Relaxed crystal structures

YAg (Cmcm), relaxed in r2SCAN:
{"group": "Cmcm", "cell": {"a": 3.734, "b": 11.013, "c": 4.792}, "sites": [["Y", "4c", 0, 0.1411, 0.25], ["Ag", "4c", 0, 0.4203, 0.25]]}

YAg (Pm-3m), no spin, relaxed in r2SCAN:
{"group": "Pm-3m", "cell": {"a": 3.626}, "sites": [["Y", "1a", 0, 0, 0], ["Ag", "1b", 0.5, 0.5, 0.5]]}

YIr (Cmcm), relaxed in r2SCAN:
{"group": "Cmcm", "cell": {"a": 3.984, "b": 10.526, "c": 4.134}, "sites": [["Y", "4c", 0, 0.147, 0.25], ["Ir", "4c", 0, 0.4247, 0.25]]}

YTe (Cmcm), relaxed in r2SCAN:
{"group": "Cmcm", "cell": {"a": 3.964, "b": 11.486, "c": 5.101}, "sites": [["Y", "4c", 0, 0.103, 0.25], ["Te", "4c", 0, 0.3784, 0.25]]}

YSb (Cmcm), relaxed in PBEsol:
{"group": "Cmcm", "cell": {"a": 4.063, "b": 11.51, "c": 4.656}, "sites": [["Y", "4c", 0, 0.1232, 0.25], ["Sb", "4c", 0, 0.3869, 0.25]]}
